Relaxed surfaces of BNb2Se (P63/mmc)

Miller indices refer to the conventional cell with roughly a = 3.4 Å, c = 12.0 Å. A slab's termination, or an adsorbate's site, needn't be the most stable one. Unless it was free, the lattice is the bulk crystal's, which may come from another functional.

A (0001) slab (4 B, 8 Nb and 4 Se atoms), relaxed in r2SCAN:
16
Lattice="3.4285 0 0 0 5.9383 0 0 0 26.7389" pbc="T T F"
Se 1.714 4.999 7.449
Nb 0 4.03 9.205
Nb 1.714 0.916 9.283
B 1.714 2.956 10.349
B 0 5.929 10.372
Nb 0 1.993 11.518
Nb 1.714 4.924 11.555
Se 1.714 0.976 13.385
Se 0 3.945 13.354
Nb 0 1.955 15.184
Nb 1.714 4.962 15.221
B 1.714 2.96 16.367
B 0 5.925 16.39
Nb 1.714 1.061 17.534
Nb 0 3.885 17.456
Se 0 2.03 19.29

A (0001) slab (2 B, 4 Nb and 2 Se atoms), relaxed in r2SCAN with the first 3 atoms held:
8
Lattice="3.4285 0 0 -1.7142 2.9691 0 0 0 24.8798" pbc="T T F"
Se 0 1.979 11.51
Nb 1.714 0.99 13.369
B 0 0 14.5
Nb 0 1.979 7.435
B 0 0 8.493
Nb 1.714 0.99 9.709
Nb 0 1.979 15.739
Se 1.714 0.99 17.458
